Relaxed structures from a DFT study of interstitial H in amorphous In-Ga-Zn oxide (In:Ga:Zn = 2:1:1)

They can include metastable forms and reference structures, such as a clean host or a free molecule. Learned potentials proposed many of the starting structures, and made any amorphous part.

A periodic cell (Ga18HIn36O99Zn18, charge -1), relaxed in r2SCAN:
172
Lattice="12.996 0 0 0 12.996 0 0 0 12.996" pbc="T T T"
O 3.005 6.527 0.009
O 3.379 1.336 0.062
O 5.298 8.446 0.108
Zn 4.21 11.609 0.172
O 10.982 12.458 0.298
O 10.476 2.183 0.382
In 10.466 6.448 0.397
In 7.323 8.611 0.521
O 8.37 12.564 0.454
O 5.52 12.881 0.847
In 12.124 3.516 1.063
Zn 8.871 3.62 1.089
Zn 6.029 3.851 1.133
In 4.795 6.707 1.124
O 8.998 7.655 1.214
Ga 9.736 0.641 1.262
O 1.06 10.481 1.277
Zn 2.521 4.375 1.402
Ga 2.54 9.086 1.443
O 8.146 1.898 1.54
O 0.629 5.048 1.53
O 10.437 4.686 1.727
O 1.332 0.468 1.914
O 1.137 7.87 1.881
O 3.709 10.682 1.897
Zn 7.013 12.065 1.862
In 4.111 1.184 1.996
O 7.021 10.17 1.953
O 11.54 7.308 2.071
O 6.449 7.46 2.35
O 4.071 5.245 2.411
O 7.44 4.466 2.454
O 3.777 8.119 2.478
O 5.46 2.62 2.563
In 12.775 9.436 2.626
O 10.809 10.117 2.576
O 2.765 2.873 2.7
In 2.107 11.775 2.8
O 12.187 2.413 2.889
In 5.306 9.479 2.853
In 9.862 8.274 2.953
O 10.065 0.291 3.055
In 0.115 6.363 3.186
Ga 7.251 6.108 3.263
O 6.872 0.046 3.549
In 1.13 1.906 3.527
In 7.339 2.184 3.469
Ga 10.119 4.822 3.546
Zn 4.32 3.717 3.707
O 3.408 0.231 3.799
Zn 10.214 11.448 3.818
Ga 10.806 1.75 3.892
O 9.036 6.293 3.868
Zn 3.602 6.564 3.86
O 0.914 10.681 3.999
O 9.506 3.141 4.123
O 11.699 5.236 4.36
O 1.778 6.161 4.433
O 12.841 8.165 4.482
O 5.865 10.142 4.778
O 9.654 8.796 4.919
Ga 6.843 11.8 4.907
O 6.54 6.471 4.973
O 6.406 2.951 5.18
O 0.892 3.167 5.208
O 3.674 7.954 5.242
O 8.655 11.52 5.248
O 1.058 0.554 5.322
O 4.121 4.78 5.278
O 11.396 11.245 5.435
Ga 2.938 0.384 5.622
O 11.069 1.304 5.648
Zn 8.82 7.034 5.747
In 2.088 4.656 5.893
In 1.636 7.879 5.868
In 5.588 8.238 5.906
In 11.557 9.052 5.863
In 0.456 11.571 5.851
H 8.355 1.492 5.998
In 6.103 4.835 6.236
Ga 11.762 5.475 6.195
O 2.773 11.631 6.222
O 5.839 12.529 6.29
Zn 10.168 12.669 6.282
Zn 12.8 2.065 6.351
Zn 8.885 9.996 6.42
In 9.344 2.943 6.474
O 10.648 6.901 6.563
In 5.912 1.634 6.688
O 0.409 6.09 6.718
O 7.623 8.487 6.651
O 3.756 1.558 6.803
O 8.245 4.806 6.828
O 0.59 9.534 6.795
O 11.233 3.916 6.98
In 4.488 11.22 7.264
O 10.48 9.534 7.644
O 4.85 9.195 7.687
O 5.46 3.674 7.886
O 2.286 4.437 7.926
O 5.926 6.668 7.86
O 2.348 7.445 7.912
O 12.751 11.951 8.031
O 9.463 12.184 7.979
O 12.738 1.937 8.254
Zn 10.538 7.69 8.315
O 7.033 1.381 8.426
O 9.753 2.341 8.441
Ga 7.201 7.925 8.355
In 3.495 2.935 8.587
In 1.181 10.441 8.631
Zn 8.553 5.241 8.674
In 1.041 6.005 8.739
Ga 11.421 3.161 8.822
Ga 3.66 8.296 8.823
In 10.988 11.159 9.018
O 2.357 12.239 8.966
O 8.798 7.193 9.051
Zn 5.38 5.404 9.174
O 5.163 11.615 9.175
In 0.867 0.601 9.308
In 8.847 0.684 9.349
Zn 5.761 0.35 9.515
O 12.091 7.256 9.481
O 12.63 4.542 9.569
O 7.431 9.241 9.569
Zn 6.664 2.923 9.687
O 2.773 9.656 9.719
O 10.03 4.743 9.823
O 4.864 1.951 9.948
O 2.07 2.275 10.14
O 7.104 4.815 10.054
O 4.114 4.559 10.291
O 12.837 10.146 10.257
O 4.204 7.418 10.422
Zn 3.457 11.48 10.356
Ga 11.413 5.775 10.535
O 10.257 9.705 10.563
In 6.607 10.748 10.624
O 10.272 12.596 10.57
O 11.184 2.63 10.714
Ga 8.785 8.366 10.741
O 1.467 5.956 10.839
Ga 11.793 8.603 10.843
O 7.198 12.721 10.797
O 8.242 2.153 10.934
Ga 9.547 3.429 11.105
In 0.861 3.736 11.144
O 0.232 12.979 11.233
Ga 3.25 5.76 11.363
O 10.381 7.272 11.424
O 4.808 10.529 11.592
In 4.035 2.736 11.69
O 7.601 7.324 11.733
Ga 4.145 8.765 11.73
Ga 7.303 5.534 11.78
In 11.5 0.948 11.861
O 8.111 9.937 12.027
In 0.979 10.346 12.11
O 2.51 11.842 12.135
In 9.631 11.331 12.169
O 12.07 5.369 12.295
O 2.595 4.056 12.434
O 8.886 4.657 12.41
O 12.797 8.491 12.366
In 7.063 1.007 12.577
O 5.941 2.7 12.55
O 2.555 9.026 12.579
O 0.219 2.396 12.666
In 1.488 0.637 12.815
O 5.873 5.362 12.907
In 0.859 6.766 12.992

A periodic cell (Ga18HIn36O99Zn18, charge -1), relaxed in HSE06:
172
Lattice="12.996 0 0 0 12.996 0 0 0 12.996" pbc="T T T"
In 0.866 6.756 0.013
O 3.345 1.343 0.056
O 5.317 8.422 0.092
Zn 4.183 11.59 0.17
O 10.941 12.462 0.274
O 10.486 2.179 0.413
In 10.495 6.487 0.41
O 8.346 12.587 0.445
In 7.335 8.607 0.517
O 5.486 12.884 0.84
In 12.123 3.525 1.073
Zn 8.891 3.619 1.091
Zn 6.042 3.84 1.137
In 4.799 6.698 1.112
O 9.032 7.701 1.217
Ga 9.723 0.644 1.265
O 1.065 10.463 1.295
Zn 2.507 4.37 1.392
O 0.623 5.062 1.535
Ga 2.548 9.079 1.458
O 8.145 1.904 1.555
O 10.443 4.707 1.722
Zn 6.984 12.071 1.846
O 1.306 0.453 1.914
O 1.147 7.867 1.9
O 6.995 10.172 1.918
O 3.702 10.674 1.911
In 4.102 1.195 1.974
O 11.552 7.305 2.099
O 6.462 7.447 2.329
O 4.049 5.256 2.4
O 7.436 4.462 2.457
O 3.8 8.115 2.47
O 5.446 2.612 2.58
O 10.852 10.103 2.607
O 2.743 2.859 2.674
In 12.806 9.435 2.663
In 5.317 9.469 2.841
In 2.108 11.778 2.793
O 12.203 2.429 2.893
O 10.086 0.3 3.047
In 9.888 8.277 2.963
In 0.125 6.367 3.202
Ga 7.244 6.102 3.265
In 1.129 1.89 3.528
In 7.323 2.171 3.461
Ga 10.127 4.835 3.542
O 6.883 0.032 3.551
Zn 4.278 3.722 3.679
O 3.395 0.244 3.779
Zn 10.259 11.464 3.813
Ga 10.815 1.765 3.886
O 9.026 6.292 3.873
Zn 3.588 6.574 3.852
O 0.937 10.693 4.008
O 9.53 3.158 4.122
O 11.7 5.257 4.365
O 1.775 6.151 4.452
O 12.868 8.169 4.511
O 5.889 10.109 4.755
O 6.477 6.44 4.949
O 9.695 8.77 4.923
Ga 6.857 11.775 4.896
O 6.468 2.917 5.207
O 0.923 3.139 5.213
O 8.666 11.503 5.237
O 1.073 0.535 5.322
O 4.116 4.722 5.285
O 3.667 7.944 5.253
O 11.423 11.245 5.44
Ga 2.948 0.378 5.614
O 11.096 1.296 5.627
Zn 8.855 7.008 5.762
In 2.092 4.64 5.891
In 1.643 7.866 5.897
In 5.583 8.214 5.904
In 11.58 9.068 5.872
In 0.477 11.565 5.86
H 8.421 1.494 5.997
In 6.103 4.808 6.218
Ga 11.771 5.476 6.202
O 2.798 11.641 6.237
O 5.853 12.497 6.282
Zn 10.175 12.677 6.273
Zn 12.799 2.062 6.356
Zn 8.893 9.963 6.379
In 9.342 2.973 6.47
O 10.671 6.898 6.588
O 7.622 8.462 6.631
In 5.916 1.597 6.673
O 0.419 6.07 6.732
O 3.781 1.543 6.797
O 8.249 4.834 6.816
O 0.609 9.541 6.81
O 11.234 3.917 6.978
In 4.502 11.208 7.263
O 10.484 9.546 7.631
O 4.844 9.191 7.671
O 5.471 3.68 7.883
O 2.29 4.414 7.915
O 5.932 6.681 7.858
O 2.354 7.415 7.917
O 9.471 12.223 7.978
O 12.721 11.936 8.051
O 12.716 1.932 8.263
Zn 10.552 7.71 8.328
Ga 7.202 7.939 8.346
O 7.024 1.365 8.406
O 9.723 2.392 8.447
In 3.512 2.937 8.58
Zn 8.556 5.27 8.673
In 1.054 5.971 8.739
In 1.147 10.457 8.659
Ga 11.413 3.168 8.829
Ga 3.649 8.301 8.814
O 8.799 7.222 9.049
In 10.956 11.171 9.01
O 2.305 12.248 8.99
Zn 5.389 5.407 9.164
O 5.135 11.622 9.175
In 0.851 0.622 9.326
In 8.849 0.712 9.329
Zn 5.765 0.349 9.515
O 12.091 7.263 9.503
O 12.626 4.533 9.589
O 7.408 9.243 9.574
Zn 6.65 2.929 9.654
O 2.759 9.661 9.685
O 10.033 4.773 9.827
O 4.86 1.953 9.946
O 2.077 2.292 10.12
O 7.111 4.822 10.051
O 4.125 4.562 10.288
O 12.855 10.15 10.312
O 4.188 7.429 10.414
Zn 3.427 11.469 10.354
O 10.263 9.713 10.545
Ga 11.42 5.786 10.551
In 6.584 10.745 10.62
O 10.243 12.611 10.561
O 11.133 2.629 10.715
Ga 8.783 8.376 10.74
O 1.473 5.926 10.826
O 7.177 12.709 10.804
O 8.21 2.152 10.911
Ga 11.796 8.611 10.86
Ga 9.505 3.445 11.067
In 0.886 3.733 11.139
O 0.209 0.059 11.242
Ga 3.25 5.753 11.354
O 10.38 7.296 11.441
O 4.795 10.518 11.586
In 4.029 2.726 11.682
O 7.62 7.323 11.742
Ga 4.151 8.751 11.736
Ga 7.303 5.537 11.782
In 11.466 0.967 11.864
O 8.11 9.943 12.014
In 0.987 10.313 12.142
In 9.592 11.361 12.144
O 2.472 11.84 12.142
O 12.068 5.409 12.311
O 2.614 4.058 12.425
O 8.861 4.631 12.399
O 12.812 8.464 12.375
In 7.043 1.002 12.56
O 5.908 2.668 12.578
O 2.577 9.034 12.598
O 0.216 2.438 12.667
In 1.46 0.646 12.826
O 5.878 5.354 12.909
O 3.004 6.535 12.987

A periodic cell (Ga18HIn36O99Zn18, charge -1), relaxed in r2SCAN:
172
Lattice="12.996 0 0 0 12.996 0 0 0 12.996" pbc="T T T"
O 3.364 1.295 0.097
O 2.982 6.451 0.074
O 5.292 8.435 0.102
Zn 4.199 11.613 0.153
O 10.443 2.243 0.259
O 10.991 12.503 0.271
In 10.461 6.471 0.392
O 8.387 12.616 0.409
In 7.324 8.599 0.484
O 5.55 12.86 0.772
In 12.107 3.555 1
In 4.808 6.702 1.124
Ga 9.752 0.706 1.21
Zn 8.801 3.721 1.185
O 8.998 7.674 1.203
O 1.079 10.48 1.24
Zn 5.999 3.903 1.347
Zn 2.532 4.411 1.386
Ga 2.547 9.077 1.443
O 0.627 5.068 1.516
O 8.182 1.935 1.556
O 10.442 4.726 1.727
Zn 7.03 11.982 1.736
O 1.197 0.446 1.886
O 1.126 7.889 1.872
O 7.062 10.116 1.924
O 3.717 10.672 1.879
In 4.281 1.219 1.971
O 11.532 7.355 2.067
O 4.169 5.191 2.408
O 6.44 7.479 2.36
O 7.453 4.544 2.505
O 3.773 8.094 2.48
O 2.826 2.878 2.638
In 12.774 9.476 2.604
O 10.812 10.183 2.552
In 2.111 11.808 2.745
O 12.209 2.441 2.824
In 5.325 9.453 2.819
O 5.579 2.561 2.889
In 9.85 8.349 2.925
O 10.021 0.378 3.033
In 0.122 6.405 3.172
Ga 7.247 6.165 3.317
O 6.755 12.857 3.437
In 1.165 1.918 3.453
In 7.498 1.868 3.528
Ga 10.148 4.922 3.54
O 3.363 0.307 3.729
Zn 4.267 3.708 3.768
Zn 10.207 11.506 3.804
Ga 10.837 1.825 3.856
O 9.045 6.379 3.877
Zn 3.626 6.554 3.881
O 0.91 10.727 3.958
O 9.6 3.248 4.121
O 11.727 5.304 4.359
O 1.779 6.181 4.415
O 12.845 8.211 4.473
O 5.883 10.089 4.73
O 9.653 8.895 4.895
Ga 6.812 11.747 4.894
O 6.536 6.523 5.027
O 0.899 3.189 5.143
O 8.643 11.554 5.222
O 1.049 0.606 5.3
O 4.085 4.846 5.288
O 3.661 7.958 5.258
H 5.948 3.148 5.428
O 11.399 11.316 5.423
O 7.917 1.64 5.548
Ga 2.949 0.444 5.572
O 11.005 1.373 5.631
Zn 8.818 7.189 5.711
In 11.556 9.121 5.835
In 0.475 11.611 5.818
In 2.04 4.688 5.903
In 1.63 7.906 5.859
In 5.557 8.316 5.939
O 2.751 11.683 6.133
Ga 11.747 5.535 6.191
Zn 10.102 12.733 6.25
Zn 12.817 2.07 6.298
In 6.029 4.937 6.345
O 5.791 12.486 6.264
In 9.346 2.992 6.376
O 10.627 6.959 6.535
Zn 8.894 10.091 6.467
In 6.019 1.605 6.56
O 0.403 6.122 6.716
O 7.62 8.571 6.664
O 3.819 1.582 6.767
O 0.591 9.576 6.77
O 8.154 4.746 6.87
O 11.206 3.989 6.984
In 4.372 11.326 7.329
O 10.499 9.564 7.638
O 4.761 9.282 7.689
O 2.275 4.46 7.935
O 5.892 6.74 7.877
O 2.299 7.496 7.934
O 9.423 12.179 7.948
O 5.422 3.81 8.009
O 12.761 11.971 8.038
O 12.741 1.957 8.2
O 9.74 2.289 8.303
Zn 10.541 7.715 8.299
Ga 7.224 7.945 8.349
O 7.003 1.428 8.394
In 3.528 2.973 8.602
In 1.162 10.426 8.625
Zn 8.543 5.23 8.692
In 1.02 6.022 8.748
Ga 11.384 3.15 8.77
Ga 3.63 8.331 8.832
O 2.402 12.215 8.877
O 8.807 7.199 9.036
In 10.98 11.193 8.999
In 0.888 0.598 9.235
O 5.156 11.667 9.206
In 8.819 0.713 9.322
Zn 5.347 5.53 9.282
Zn 5.76 0.404 9.508
O 12.077 7.245 9.47
Zn 6.642 3.015 9.577
O 12.609 4.536 9.561
O 7.429 9.256 9.571
O 2.733 9.663 9.776
O 9.996 4.71 9.855
O 4.903 1.997 10.025
O 2.082 2.254 10.078
O 7.081 4.88 10.078
O 12.828 10.141 10.248
O 4.107 4.568 10.354
O 4.205 7.416 10.405
Zn 3.449 11.494 10.355
Ga 11.385 5.758 10.526
O 10.26 12.613 10.534
O 11.134 2.577 10.621
O 10.255 9.719 10.55
In 6.614 10.782 10.612
Ga 8.785 8.383 10.732
Ga 11.781 8.602 10.828
O 7.22 12.755 10.769
O 8.187 2.21 10.929
O 1.44 5.959 10.858
In 0.866 3.698 11.084
Ga 9.564 3.406 11.203
O 0.264 12.994 11.168
Ga 3.204 5.727 11.409
O 10.373 7.28 11.41
O 4.82 10.522 11.585
O 7.598 7.338 11.719
Ga 4.16 8.768 11.712
In 11.528 0.947 11.804
In 4.057 2.739 11.761
Ga 7.307 5.543 11.813
O 8.112 9.966 12.017
In 1.01 10.297 12.078
In 9.636 11.359 12.147
O 2.504 11.827 12.11
O 12.026 5.351 12.296
O 12.791 8.478 12.347
O 2.548 4.011 12.425
In 7.074 1.063 12.541
O 8.88 4.676 12.451
O 0.191 2.39 12.615
O 2.567 8.966 12.577
In 1.47 0.624 12.81
O 5.822 2.643 12.87
O 5.896 5.338 12.95
In 0.839 6.762 12.994

A periodic cell (Ga18HIn36O99Zn18, charge -1), relaxed in HSE06:
172
Lattice="12.996 0 0 0 12.996 0 0 0 12.996" pbc="T T T"
O 2.983 6.506 0.037
In 0.842 6.757 0.014
O 3.334 1.344 0.103
O 5.308 8.411 0.081
Zn 4.171 11.598 0.149
O 10.943 12.489 0.252
O 10.476 2.217 0.351
In 10.493 6.506 0.4
O 8.355 12.631 0.396
In 7.333 8.593 0.477
O 5.5 12.877 0.773
In 12.115 3.552 1.038
In 4.805 6.692 1.114
Ga 9.736 0.686 1.228
Zn 8.85 3.69 1.167
O 9.035 7.722 1.197
Zn 6.042 3.873 1.312
O 1.082 10.474 1.268
Zn 2.518 4.391 1.4
Ga 2.556 9.075 1.446
O 0.626 5.08 1.528
O 8.178 1.926 1.574
O 10.455 4.745 1.719
Zn 6.987 11.989 1.714
O 1.225 0.447 1.901
O 1.135 7.893 1.887
O 7.025 10.12 1.884
O 3.713 10.666 1.892
In 4.236 1.224 1.974
O 11.546 7.342 2.09
O 6.452 7.464 2.334
O 4.125 5.21 2.401
O 7.467 4.537 2.484
O 3.791 8.093 2.467
In 12.811 9.479 2.647
O 10.86 10.163 2.579
O 2.808 2.865 2.659
In 5.33 9.44 2.805
In 2.123 11.805 2.752
O 12.233 2.443 2.854
O 5.564 2.553 2.856
In 9.885 8.345 2.928
O 10.051 0.37 3.038
In 0.136 6.412 3.188
Ga 7.244 6.15 3.301
O 6.772 12.841 3.435
In 1.168 1.899 3.488
In 7.463 1.857 3.514
Ga 10.158 4.934 3.533
O 3.364 0.297 3.747
Zn 4.267 3.719 3.745
Zn 10.253 11.51 3.801
Ga 10.84 1.83 3.86
O 9.035 6.375 3.875
Zn 3.611 6.557 3.882
O 0.941 10.74 3.98
O 9.634 3.266 4.129
O 11.727 5.332 4.363
O 1.772 6.178 4.44
O 12.874 8.22 4.501
O 5.901 10.057 4.713
O 9.704 8.864 4.893
Ga 6.839 11.716 4.869
O 6.471 6.478 4.984
O 0.917 3.162 5.172
O 8.663 11.528 5.207
O 1.069 0.583 5.333
O 4.074 4.818 5.292
O 3.655 7.968 5.255
H 5.93 3.123 5.43
O 11.431 11.309 5.428
O 7.908 1.678 5.519
Ga 2.963 0.425 5.6
O 11.003 1.371 5.631
Zn 8.868 7.159 5.716
In 0.498 11.598 5.839
In 2.044 4.674 5.903
In 1.641 7.896 5.887
In 5.566 8.267 5.907
In 11.586 9.13 5.851
Ga 11.759 5.529 6.198
O 2.783 11.681 6.199
O 5.832 12.452 6.245
Zn 12.804 2.063 6.321
In 6.022 4.912 6.334
Zn 10.13 12.713 6.25
In 9.346 3.008 6.364
Zn 8.904 10.039 6.413
In 6.031 1.57 6.544
O 10.652 6.951 6.563
O 7.627 8.526 6.63
O 0.411 6.104 6.731
O 3.852 1.56 6.776
O 8.151 4.759 6.844
O 0.611 9.581 6.797
O 11.208 3.986 6.98
In 4.451 11.26 7.283
O 10.496 9.575 7.622
O 4.809 9.237 7.667
O 2.27 4.426 7.925
O 5.915 6.725 7.866
O 2.33 7.442 7.922
O 5.414 3.822 8.012
O 9.425 12.218 7.95
O 12.712 11.962 8.059
O 12.702 1.952 8.226
O 9.704 2.337 8.305
Zn 10.551 7.734 8.313
Ga 7.214 7.961 8.332
O 6.985 1.412 8.378
In 3.53 2.964 8.597
Zn 8.532 5.265 8.668
In 1.037 5.988 8.744
In 1.133 10.471 8.656
Ga 11.367 3.167 8.781
Ga 3.631 8.328 8.81
O 2.313 12.255 8.949
O 8.8 7.228 9.028
In 10.94 11.205 8.994
O 5.123 11.662 9.181
In 0.845 0.634 9.287
In 8.812 0.735 9.303
Zn 5.359 5.516 9.268
Zn 5.743 0.397 9.493
O 12.082 7.26 9.489
Zn 6.617 3.006 9.57
O 12.604 4.532 9.584
O 7.41 9.262 9.563
O 2.742 9.678 9.701
O 10.005 4.752 9.824
O 4.878 1.99 10.018
O 2.072 2.289 10.081
O 7.098 4.875 10.076
O 12.855 10.15 10.308
Zn 3.419 11.491 10.346
O 4.119 4.577 10.361
O 4.192 7.435 10.393
Ga 11.397 5.777 10.536
O 10.263 9.725 10.528
O 10.227 12.629 10.53
O 11.066 2.588 10.637
In 6.586 10.777 10.598
Ga 8.783 8.392 10.724
O 1.448 5.936 10.839
Ga 11.792 8.614 10.845
O 7.183 12.742 10.765
O 8.158 2.2 10.896
Ga 9.494 3.448 11.113
In 0.884 3.72 11.1
O 0.223 0.072 11.213
Ga 3.208 5.737 11.399
O 10.372 7.301 11.419
O 4.804 10.521 11.572
O 7.616 7.335 11.723
Ga 4.161 8.76 11.715
In 11.479 0.979 11.831
In 4.051 2.75 11.751
Ga 7.304 5.545 11.811
O 8.107 9.968 11.994
In 1.001 10.301 12.122
In 9.597 11.38 12.12
O 2.471 11.847 12.123
O 12.037 5.403 12.305
O 2.571 4.039 12.436
O 8.862 4.646 12.427
O 12.803 8.462 12.363
In 7.047 1.046 12.518
O 0.188 2.441 12.625
O 2.583 9.014 12.583
In 1.454 0.654 12.825
O 5.833 2.638 12.819
O 5.9 5.337 12.951

A periodic cell (Ga18HIn36O99Zn18, charge -1), relaxed in r2SCAN:
172
Lattice="12.996 0 0 0 12.996 0 0 0 12.996" pbc="T T T"
O 10.357 2.401 0.046
O 5.25 8.456 0.031
O 3.419 1.529 0.155
Zn 4.3 11.616 0.158
In 10.8 8.48 0.286
In 7.283 8.637 0.437
O 8.434 12.575 0.496
O 11.068 12.738 0.542
In 12.032 3.637 0.938
O 5.543 12.914 0.879
In 4.763 6.71 1.04
Zn 6.029 3.852 1.204
Zn 8.813 3.876 1.162
O 9.009 7.862 1.223
O 0.958 10.501 1.234
Ga 9.702 0.802 1.268
Ga 2.447 9.098 1.312
Zn 2.481 4.303 1.411
O 8.223 2.02 1.556
O 0.621 5.046 1.589
O 10.445 4.702 1.782
O 1.115 7.864 1.818
O 6.944 10.198 1.85
O 3.655 10.686 1.821
O 1.36 0.492 1.893
Zn 7.061 12.078 1.858
In 4.168 1.189 2.054
O 11.554 7.656 2.162
O 6.413 7.474 2.287
O 3.726 8.154 2.348
O 4.014 5.274 2.373
O 7.378 4.512 2.49
O 5.499 2.622 2.749
O 2.753 2.857 2.731
In 12.734 9.496 2.723
O 10.727 10.197 2.69
In 2.105 11.789 2.748
O 12.118 2.392 2.771
In 5.253 9.501 2.764
O 9.901 0.421 3.115
In 9.73 8.311 3.066
In 0.096 6.431 3.169
Ga 7.181 6.153 3.275
O 6.873 0.027 3.549
In 1.052 1.916 3.471
In 7.417 2.121 3.484
Ga 10.121 4.916 3.528
Zn 4.242 3.785 3.673
Zn 3.471 6.704 3.683
O 3.456 0.163 3.801
Ga 10.794 1.822 3.89
O 8.956 6.325 3.931
Zn 10.147 11.577 3.859
O 0.941 10.708 3.987
O 9.523 3.235 4.188
O 11.666 5.389 4.37
O 1.791 6.096 4.398
O 12.908 8.179 4.546
O 5.871 10.106 4.695
O 6.303 6.39 4.893
Ga 6.82 11.766 4.892
O 9.674 8.755 5.019
O 0.785 3.189 5.138
O 3.629 7.973 5.155
O 1.054 0.563 5.281
O 8.62 11.527 5.31
O 4.187 4.456 5.408
O 11.419 11.297 5.43
O 7.147 2.699 5.518
Ga 2.931 0.363 5.595
O 10.927 1.377 5.665
In 2.109 4.58 5.842
In 5.557 8.218 5.812
In 0.473 11.578 5.843
Zn 8.899 6.926 5.888
In 1.643 7.844 5.891
In 11.576 9.057 5.913
Ga 11.788 5.525 6.211
O 5.787 12.5 6.244
Zn 12.73 2.125 6.328
In 6.122 4.836 6.289
O 2.732 11.631 6.271
In 9.263 3.161 6.351
Zn 8.824 9.94 6.387
Zn 10.313 12.654 6.395
O 7.586 8.383 6.598
O 0.473 6.037 6.68
O 10.747 6.97 6.679
O 3.752 1.517 6.801
In 5.881 1.577 6.764
O 8.273 5.06 6.837
O 0.6 9.54 6.812
O 11.217 3.965 6.946
In 4.482 11.193 7.264
O 4.854 9.159 7.594
O 10.421 9.606 7.601
O 5.821 6.607 7.813
O 5.505 3.58 7.875
O 2.279 4.318 7.877
O 2.36 7.375 7.895
O 12.717 11.922 8.084
O 9.568 12.309 8.083
O 12.609 1.854 8.191
O 9.541 2.445 8.236
Ga 7.136 7.829 8.298
O 7.064 1.28 8.435
Zn 10.455 7.792 8.423
In 3.469 2.849 8.623
In 1.255 10.504 8.583
In 1.034 5.87 8.688
Ga 11.298 3.109 8.773
Zn 8.626 5.14 8.8
Ga 3.676 8.267 8.752
O 2.344 12.305 9.005
Zn 5.354 5.338 9.143
O 8.722 7.103 9.051
In 10.941 11.09 9.103
O 5.187 11.62 9.14
In 0.772 0.588 9.312
In 8.97 0.747 9.457
O 12.605 4.382 9.527
O 12.075 7.045 9.495
O 7.357 9.195 9.467
Zn 5.769 0.349 9.569
Zn 6.721 2.87 9.629
O 2.874 9.705 9.598
O 4.863 1.962 10.001
O 10.059 4.547 9.981
O 7.049 4.782 10.01
O 2.001 2.211 10.145
O 10.371 9.163 10.237
O 4.075 4.547 10.271
O 12.954 10.118 10.257
Zn 3.511 11.54 10.338
O 10.901 2.147 10.42
O 4.198 7.439 10.381
Ga 11.459 5.598 10.633
Ga 12.099 8.524 10.601
In 6.658 10.74 10.595
O 1.495 5.946 10.722
Ga 8.665 8.351 10.658
O 10.271 12.291 10.768
O 7.143 12.714 10.836
O 8.171 2.107 10.934
In 0.888 3.735 11.149
Ga 3.256 5.852 11.269
O 0.283 12.797 11.308
Ga 9.587 3.228 11.376
O 4.832 10.551 11.556
O 10.309 6.883 11.697
O 7.566 7.274 11.707
Ga 4.074 8.82 11.671
In 4.146 2.868 11.757
Ga 7.218 5.476 11.752
In 11.542 0.848 11.871
O 8.167 9.888 11.886
In 0.97 10.674 12.092
O 2.645 12.003 12.148
O 12.37 5.037 12.191
H 9.727 6.254 12.174
O 12.719 8.233 12.289
O 2.588 4.117 12.449
O 8.709 4.586 12.38
O 2.454 9.183 12.446
In 7.083 0.968 12.563
O 0.144 2.321 12.612
In 9.891 11.14 12.594
O 5.991 2.68 12.676
In 1.577 0.763 12.8
O 5.75 5.299 12.85
O 2.982 6.663 12.886
In 0.846 6.59 12.991
